Relaxed structures: amorphous Sn68Zn14Hf12Ge6 oxide

A learned potential made each cell by melting and quenching, and DFT then relaxed it at 0 K.

A cell of the glass, with its volume free (Ge2Hf4O65Sn24Zn5), relaxed in r2SCAN+rVV10:
100
Lattice="10.6623 0 0 0 10.6623 0 0 0 10.6623" pbc="T T T"
O 8.881 0.953 0.021
O 5.606 1.483 0.031
O 7.263 6.665 0.091
O 2.188 1.061 0.193
O 5.013 4.557 0.165
O 10.514 3.332 0.723
O 7.954 3.973 0.741
O 10.064 6.226 0.725
Sn 6.427 5.378 1.346
Sn 10.566 8.134 1.326
Sn 3.775 8.136 1.418
O 1.86 7.264 1.451
O 8.659 8.975 1.485
O 0.448 10.034 1.767
Sn 9.477 4.691 1.904
O 3.893 10.293 1.907
O 2.767 2.667 2.006
Sn 9.286 0.297 2.128
Sn 1.838 0.842 2.242
O 7.538 1.181 2.231
O 5.569 7.135 2.259
O 7.952 5.984 2.662
O 0.046 1.666 2.8
O 5.807 4.04 2.928
O 0.487 4.588 3.031
Hf 7.464 8.24 2.968
O 3.396 5.365 3.055
Sn 1.605 6.24 3.204
O 6.021 9.537 3.241
O 10.495 7.353 3.252
Sn 6.969 2.492 3.531
O 8.79 3.53 3.547
O 3.262 8.06 3.45
O 5.02 1.662 3.647
Sn 3.748 3.452 3.621
Ge 4.611 10.569 3.627
O 8.758 9.818 3.812
O 2.641 0.19 3.942
Zn 4.602 6.632 3.944
Hf 0.079 2.982 4.5
Zn 8.157 5.244 4.62
O 2.055 3.072 4.728
O 8.107 7.355 4.781
Sn 2.387 9.069 5.046
O 1.664 6.87 5.122
O 10.44 1.072 5.3
O 7.596 1.671 5.278
O 0.474 9.219 5.319
O 4.318 9.767 5.262
O 10.029 5.303 5.375
Hf 10.198 7.491 5.435
O 4.287 4.228 5.481
O 5.609 6.844 5.486
Sn 8.746 10.612 5.657
O 7.126 4.171 5.885
O 6.8 9.928 5.932
O 4.865 1.672 6.417
O 10.209 3.136 6.549
Sn 7.011 8.026 6.464
Sn 5.676 5.27 6.74
O 9 8.697 6.689
Zn 2.443 6.478 6.916
O 2.779 8.479 6.928
O 2.207 1.551 7.015
Sn 6.808 2.364 7.019
Hf 3.294 3.131 7.006
Ge 10.595 4.807 7.064
Sn 5.016 10.432 7.063
O 1.716 4.597 7.178
Sn 0.302 1.298 7.336
O 10.651 6.662 7.406
O 9.029 0.671 7.547
O 4.08 5.803 7.802
O 6.998 6.501 7.826
O 5.509 8.594 7.812
O 5.381 3.602 7.876
O 6.403 0.722 8.23
O 0.655 10.135 8.2
Zn 9.587 9.357 8.536
O 3.652 10.52 8.586
O 7.607 2.937 8.823
O 9.924 4.716 8.816
Sn 2.165 9.023 8.758
O 2.136 6.959 8.997
O 0.303 2.266 9.13
O 3.222 3.326 9.165
O 7.867 9.129 9.302
Sn 6.301 7.801 9.52
Sn 0.303 6.285 9.558
Sn 3.555 5.454 9.693
Zn 5.769 3.156 9.755
Sn 9.203 2.948 9.922
O 0.059 8.274 9.944
Sn 7.14 0.199 10.028
O 4.47 7.127 10.417
Sn 4.063 0.219 10.536
Sn 1.699 2.979 10.483
O 1.778 4.998 10.544
O 2.812 9.237 10.644
O 5.679 9.511 10.638

A cell of the glass, with its volume free (Ge2Hf4O65Sn24Zn5), relaxed in r2SCAN+rVV10:
100
Lattice="10.906 0 0 0 10.906 0 0 0 10.906" pbc="T T T"
Sn 8.011 0.479 0.037
Zn 2.427 3.878 0.005
O 4.409 3.197 0.132
O 6.413 6.985 0.124
Sn 4.576 1.217 0.263
O 6.545 1.796 0.338
O 8.837 7.726 0.279
Sn 9.98 3.638 0.409
O 2.575 0.581 0.582
Sn 10.533 8.685 0.648
O 9.799 10.581 0.636
O 8.205 4.57 0.781
Sn 6.344 3.767 0.893
Sn 4.342 6.633 1.024
O 6.882 10.119 0.994
O 2.717 5.374 1.148
Sn 7.221 8.264 1.447
O 10.889 4.985 1.621
O 5.535 5.27 2.031
O 4.56 0.705 2.169
Sn 1.376 6.396 2.162
O 9.793 2.652 2.29
O 5.452 7.943 2.305
O 0.395 8.253 2.441
O 3.103 7.335 2.649
O 2.168 2.854 2.657
Sn 2.532 0.901 2.778
O 6.243 3.001 2.764
O 8.714 5.724 3.122
O 0.574 0.411 3.304
O 8.009 8.438 3.282
Sn 10.103 4.369 3.427
O 2.649 9.908 3.582
O 7.677 0.757 3.674
Sn 4.24 8.684 3.658
Sn 5.683 1.303 3.766
Sn 9.696 1.375 3.943
Sn 5.677 4.527 3.999
O 0.923 5.601 3.971
O 5.62 10.17 4.211
Hf 0.564 9.402 4.272
O 3.688 1.606 4.436
O 3.807 4.826 4.44
O 9.619 10.269 4.532
O 8.758 3.164 4.624
Sn 2.329 3.561 4.554
Sn 8.5 6.895 4.637
O 0.336 3.205 4.718
Sn 7.606 9.913 4.762
O 10.274 7.819 4.964
O 6.676 5.889 5.07
O 5.781 2.811 5.238
O 1.834 8.037 5.358
O 4.503 8.079 5.574
O 9.748 5.423 5.846
O 7.583 8.214 5.883
Hf 0.613 6.555 5.989
O 1.439 10.39 6.048
O 10.109 1.366 6.067
Sn 9.788 3.446 6.369
O 1.846 4.974 6.421
O 7.178 0.135 6.49
Zn 4.123 1.8 6.497
O 2.286 2.453 6.471
Sn 3.063 9.205 6.5
Zn 6.83 2.714 6.764
Hf 6.171 6.961 6.884
O 4.247 10.782 6.89
Sn 0.893 1.016 7.199
O 4.989 5.438 7.374
Zn 8.718 0.851 7.681
O 8.408 2.882 7.657
Ge 1.837 3.915 7.833
O 0.266 3.065 7.865
O 0.173 7.06 7.891
O 5.383 2.282 7.973
Sn 5.887 10.528 8.036
O 5.584 8.527 8.07
O 7.569 6.486 8.183
O 2.788 8.568 8.342
O 10.388 0.402 8.539
O 3.094 3.24 8.841
O 1.962 0.583 8.906
Sn 4.879 4.138 8.883
Zn 4.288 7.444 9.127
O 7.547 10.883 9.079
O 1.593 5.084 9.232
Ge 0.316 6.23 9.4
O 4.658 10.778 9.718
O 6.63 4.294 9.822
O 9.788 5.203 9.76
Sn 2.816 9.843 9.94
O 4.307 5.773 10.009
Sn 7.866 5.95 10.047
Hf 0.333 0.833 10.312
O 9.342 1.912 10.472
O 0.933 9.729 10.52
O 0.831 2.766 10.801
O 0.698 7.102 10.889
O 3.746 8.325 10.871

A cell of the glass, with its volume free (Ge2Hf5O67Sn24Zn5), relaxed in r2SCAN+rVV10:
103
Lattice="10.8242 0 0 0 10.8242 0 0 0 10.8242" pbc="T T T"
Zn 4.763 2.784 0.142
O 9.635 2.323 0.161
O 3.495 0.783 0.448
Sn 7.864 8.865 0.624
O 6.587 2.018 0.681
O 2.839 6.992 0.825
Sn 2.309 4.972 0.93
O 5.693 7.222 0.904
O 8.719 10.666 0.9
O 0.551 3.895 1.052
O 6.268 9.915 1.238
O 0.852 1.029 1.328
O 10.746 6.58 1.321
O 4.713 4.329 1.495
Sn 1.339 8.162 1.576
Sn 4.644 8.828 1.554
Sn 6.465 5.496 1.731
Sn 9.668 3.464 1.993
O 7.959 7.467 2.067
Zn 6.357 0.899 2.196
O 10.415 9.101 2.167
O 2.814 9.369 2.223
Hf 2.725 0.652 2.306
O 8.274 4.816 2.275
Sn 10.122 0.242 2.381
O 8.93 1.805 2.804
O 2.479 5.36 2.887
O 4.564 0.437 3.036
Sn 9.686 7.221 3.013
O 2.72 2.485 3.13
Sn 3.887 4.08 3.51
O 5.539 5.806 3.531
O 0.935 7.471 3.47
O 5.32 8.782 3.598
O 1.146 0.127 3.776
O 10.796 3.511 3.76
O 6.942 0.459 4.004
O 5.5 3.203 4.14
Zn 1.2 2.141 4.351
O 9.586 10.809 4.389
O 9.758 5.904 4.538
O 9.365 8.376 4.713
O 8.099 3.43 4.783
Sn 5.269 10.543 4.809
Sn 1.821 6.302 4.86
Sn 8.345 1.394 5.042
Sn 5.421 7.378 5.019
O 3.421 7.533 5.137
Sn 0.159 9.589 5.142
O 2.784 4.533 5.228
Sn 6.507 4.562 5.162
O 7.277 6.548 5.212
Sn 9.878 4.11 5.481
O 3.318 10.556 5.672
O 1 7.953 5.963
O 5.12 1.401 6.071
O 9.934 2.201 6.131
O 5.047 5.67 6.078
O 1.844 2.014 6.233
Sn 8.97 7.015 6.157
O 0.608 5.128 6.267
O 5.948 9.102 6.262
Zn 2.762 8.83 6.416
O 7.462 0.698 6.744
Ge 3.431 1.292 6.661
O 6.512 3.769 7.031
O 8.867 5.175 7.018
O 0.181 10.301 7.046
Sn 1.978 4.022 7.215
O 3.818 3.171 7.392
Zn 0.232 1.378 7.522
O 8.807 8.462 7.491
O 2.839 5.742 7.846
Hf 5.972 1.953 7.926
Hf 4.775 4.986 7.948
Sn 7.353 9.797 7.88
O 3.92 0.818 8.322
O 6.562 6.137 8.257
O 2.68 8.998 8.271
O 0.761 3.048 8.529
O 0.415 7.459 8.583
O 7.895 2.503 8.774
Hf 7.784 4.504 8.757
Sn 10.61 9.366 8.904
O 9.006 10.62 9.023
O 6.453 0.329 9.138
O 5.567 3.547 9.283
O 1.084 0.529 9.377
O 4.444 6.374 9.511
Hf 2.602 7.324 9.451
O 6.838 8.496 9.627
O 9.442 4.832 9.73
Sn 2.964 10.474 9.691
Ge 6.093 6.894 9.876
O 1.441 5.694 10.064
Sn 10.387 6.431 10.131
Sn 8.047 1.22 10.322
O 9.414 8.206 10.323
O 3.996 8.911 10.426
Sn 0.868 2.361 10.481
O 1.312 8.93 10.486
O 7.059 5.528 10.596
O 2.765 3.283 10.724

A cell of the glass, with its volume free (Ge2Hf4O65Sn24Zn5), relaxed in r2SCAN+rVV10:
100
Lattice="10.8055 0 0 0 10.8055 0 0 0 10.8055" pbc="T T T"
O 3.25 5.09 0.142
O 2.446 0.239 0.233
Sn 6.806 7.422 0.26
O 9.482 5.577 0.381
O 5.271 1.465 0.727
Sn 3.067 7.1 0.659
O 1.156 6.415 0.819
Sn 3.906 3.124 0.876
Sn 1.063 1.597 1.012
Sn 4.241 10.558 1.13
O 0.074 3.478 1.243
Sn 10.322 7.43 1.335
O 8.623 10.363 1.415
O 8.355 7.794 1.472
Sn 7.495 1.248 1.585
O 7.733 3.238 1.696
O 3.478 8.775 1.655
O 2.5 2.476 2.133
O 6.109 7.064 2.07
Sn 9.367 4.443 2.207
O 5.78 9.834 2.431
O 4.704 3.965 2.521
O 0.153 8.845 2.536
O 3.531 6.528 2.626
O 0.687 0.621 2.785
O 9.831 6.292 2.945
O 3.615 0.404 2.972
O 8.923 1.331 3.138
O 6.253 1.586 3.194
Sn 4.691 8.06 3.167
Sn 9.784 10.271 3.179
O 7.654 5.108 3.266
O 1.61 4.828 3.357
Hf 7.837 7.108 3.389
Sn 6.419 3.602 3.534
Sn 3.529 5.017 3.945
O 8.311 9.112 4.029
Sn 5.287 0.083 4.127
O 9.93 3.891 4.137
Sn 2.145 0.954 4.201
O 6.1 7.49 4.499
O 4.097 9.256 4.639
Ge 0.904 4.101 4.781
Sn 9.347 2.147 4.935
O 5.361 4.71 4.857
O 0.802 2.28 4.992
O 7.369 2.827 5.206
O 9.711 0.212 5.294
O 4.061 1.255 5.347
O 3.676 6.525 5.452
O 8.229 6.873 5.483
O 2.647 4.048 5.562
O 1.645 10.373 5.598
O 6.422 10.554 5.842
Zn 2.846 8.715 6.028
Sn 7.928 8.909 6.032
O 0.511 5.207 6.144
Hf 5.805 6.332 6.169
Zn 9.926 6.533 6.29
O 9.847 8.755 6.669
O 9.069 2.559 6.914
Sn 0.06 10.567 6.909
Ge 7.34 3.177 7.034
Hf 2.5 5.603 6.995
O 1.657 7.52 7.011
Sn 4.839 0.553 7.051
O 6.851 4.858 7.136
O 6.56 8.032 7.2
O 4.041 9.519 7.537
O 6.143 1.963 7.691
O 0.576 1.607 7.824
O 4.488 6.414 7.775
O 3.373 4.161 8.175
O 9.216 0.025 8.321
Zn 2.251 2.566 8.32
O 9.682 6.593 8.288
O 3.495 1.096 8.427
O 1.048 9.741 8.426
Zn 5.5 8.621 8.718
Sn 0.642 7.708 8.783
Hf 9.689 2.006 8.908
O 7.948 3.344 8.906
O 1.471 5.824 8.94
Sn 2.853 10.107 9.243
O 10.426 3.858 9.348
Sn 8.777 5.164 9.324
Sn 4.748 5.251 9.354
Zn 6.278 2.097 9.683
O 6.962 5.859 9.818
O 2.342 8.208 9.912
O 7.285 8.933 9.873
O 4.71 9.904 10.071
Sn 8.943 10.087 10.213
O 7.807 1.111 10.339
O 5.296 3.622 10.287
O 10.255 8.488 10.33
O 2.086 2.85 10.371
O 4.857 7.121 10.356
O 10.435 0.957 10.563
Sn 1.067 4.639 10.565

A cell of the glass, with its volume free (Ge2Hf4O65Sn24Zn5), relaxed in r2SCAN+rVV10:
100
Lattice="10.8335 0 0 0 10.8335 0 0 0 10.8335" pbc="T T T"
O 3.839 8.121 0.106
O 6.123 7.011 0.165
O 8.076 1.934 0.276
Hf 0.28 3.944 0.314
O 9.546 10.307 0.545
O 6.707 4.491 0.57
O 1.636 9.192 0.692
O 9.165 4.304 1.033
Sn 7.87 6.173 0.984
Zn 3.662 1.296 1.116
O 7.077 9.78 1.08
Sn 0.591 10.832 1.063
O 4.221 4.771 1.212
O 10.683 2.013 1.403
O 4.47 10.227 1.494
O 2.017 6.904 1.578
O 5.397 2 1.721
O 9.001 7.519 1.765
Sn 3.13 8.655 1.966
O 2.033 1.04 2.064
Sn 8.796 2.388 2.106
O 1.517 3.99 2.089
Sn 5.748 3.897 2.338
Sn 8.865 9.407 2.313
Sn 6.149 0.232 2.35
Sn 2.874 5.459 2.645
O 6.728 5.776 2.729
O 8.169 0.55 2.774
O 10.798 9.895 2.802
O 4.096 7.138 3.011
O 7.423 3.27 3.247
Hf 1.022 2.382 3.337
O 6.331 8.949 3.523
O 9.951 3.12 3.616
O 4.332 4.177 3.723
O 2.67 9.515 3.686
Sn 5.848 7.1 3.852
O 5.767 0.573 4.241
O 8.73 9.161 4.346
O 3.02 1.743 4.591
O 2.379 5.433 4.607
O 8.912 6.057 4.64
Sn 0.883 9.611 4.66
Zn 3.933 10.763 4.659
O 0.47 0.783 4.763
O 0.459 7.643 4.834
Sn 8.637 4.144 4.861
O 1.213 3.153 5.256
Sn 6.854 9.935 5.285
Sn 3.225 3.692 5.382
O 6.831 4.022 5.742
O 5.832 6.489 5.668
Sn 9.37 7.725 5.653
O 4.971 9.615 5.94
Ge 1.728 1.395 6.011
Zn 1.617 6.57 5.982
O 7.897 0.544 6.101
O 2.364 10.392 6.082
O 9.137 2.852 6.365
O 7.561 8.476 6.499
O 10.507 9.377 6.5
Zn 9.707 0.916 6.704
Sn 7.154 2.318 6.662
O 3.353 7.427 6.703
Ge 4.652 6.264 6.919
O 5.302 1.788 6.995
O 3.806 4.725 6.99
O 2.694 2.474 7.184
O 8.986 6.72 7.426
O 0.702 0.954 7.477
Sn 3.712 9.357 7.468
O 0.857 5.723 7.565
O 5.807 6.116 8.282
Sn 7.254 7.551 8.266
Zn 2.219 4.627 8.392
O 3.639 0.24 8.522
Sn 0.248 9.7 8.456
O 9.374 10.752 8.535
O 5.287 8.633 8.556
O 2.098 8.813 8.61
O 7.498 1.947 8.691
Sn 10.175 5.996 8.869
Sn 2.112 1.554 8.959
Sn 5.176 1.685 8.959
O 5.764 3.699 9.315
O 9.772 3.978 9.34
O 3.198 5.941 9.517
O 10.744 7.949 9.458
O 7.614 8.904 9.643
O 1.44 3.299 9.659
O 8.24 6.001 9.765
O 0.908 0.309 9.929
Hf 7.884 3.582 9.929
Hf 8.113 0.065 10.025
O 6.008 0.188 10.001
O 3.654 2.103 10.216
Sn 5.003 5.412 10.249
Sn 1.896 7.479 10.303
O 0.61 5.788 10.507
Sn 5.604 9.026 10.539

A cell of the glass, with its volume free (Ge2Hf4O65Sn24Zn5), relaxed in r2SCAN+rVV10:
100
Lattice="10.8134 0 0 0 10.8134 0 0 0 10.8134" pbc="T T T"
Sn 4.848 5.61 0.206
Sn 4.007 9.32 0.157
O 3.759 0.473 0.302
O 1.131 3.023 0.534
Sn 7.576 8.915 0.614
O 4.13 3.526 0.7
O 2.847 5.748 0.656
Zn 1.774 1.109 0.928
Sn 5.177 1.829 0.931
O 9.762 4.923 0.878
O 6.887 0.622 1.15
O 0.338 10.407 1.27
Sn 8.141 3.77 1.387
O 0.701 7.044 1.401
Sn 2.458 3.963 1.732
O 9.191 8.378 1.797
O 3.611 8.59 1.98
O 6.372 3.169 2.106
O 5.204 6.153 2.095
Sn 9.712 6.467 2.146
O 6.381 8.897 2.222
O 2.349 2.067 2.534
O 7.839 5.387 2.57
O 4.852 0.9 2.737
Ge 10.276 9.82 2.668
O 9.423 2.92 2.831
Zn 1.985 7.613 2.773
O 8.631 10.54 2.98
O 1.395 4.776 3.198
Sn 6.558 10.728 3.21
Sn 5.977 4.717 3.375
Sn 4.934 7.828 3.351
O 3.986 3.956 3.56
O 0.605 8.785 3.623
O 0.04 0.412 3.787
Sn 3.634 1.811 4.016
Zn 10.293 4.208 3.968
O 9.974 6.125 4.024
O 7.095 1.636 4.102
Sn 9.155 1.417 4.16
O 3.256 7.161 4.281
O 6.034 6.499 4.494
O 5.445 9.491 4.525
O 2.897 -0.001 4.611
Hf 2.186 4.685 5.048
Sn 1.066 10.125 5.232
O 6.356 4.025 5.285
O 2.886 2.791 5.619
O 8.884 2.818 5.596
Zn 10.419 7.144 5.576
O 8.202 0.25 5.668
O 4.995 1.29 5.673
O 0.41 3.955 5.705
O 1.366 6.338 5.902
O 10.297 9.021 5.996
Sn 4.247 10.188 6.118
Hf 6.987 2.039 6.233
O 0.507 0.919 6.261
Sn 5.75 5.687 6.312
O 3.754 5.237 6.38
O 2.496 9.101 6.422
Sn 2.968 7.196 6.636
O 9.449 6.029 6.863
O 4.982 7.5 6.932
Ge 3.804 2.257 7.095
Sn 9.675 4.005 7.081
Sn 9.003 10.092 7.165
O 3.158 0.633 7.456
O 5.394 2.891 7.492
O 7.765 3.366 7.624
O 5.424 9.93 7.664
O 7.993 8.434 7.772
O 6.819 5.938 8.001
O 7.815 0.725 8.084
Sn 1.197 1.291 8.058
O 2.554 2.925 8.199
O 10.563 2.699 8.39
O 10.528 10.421 8.364
O 2.581 6.8 8.53
Zn 2.771 4.771 8.61
Sn 6.046 8.267 8.591
Sn 8.888 6.757 8.679
Sn 6.46 4.004 8.978
O 9.152 4.819 9.104
O 4.643 4.888 9.174
O 0.98 5.079 9.457
O 10.494 7.719 9.596
O 1.253 0.642 9.918
O 6.157 2.195 9.979
Sn 7.727 0.934 10.055
O 7.554 7.401 10.125
Sn 10.526 3.724 10.17
O 4.761 7.558 10.156
Hf 0.183 9.731 10.166
O 6.094 9.702 10.208
Hf 1.498 6.826 10.266
O 2.102 8.848 10.346
O 8.884 10.133 10.492
O 8.882 2.499 10.758
O 6.785 4.787 10.797
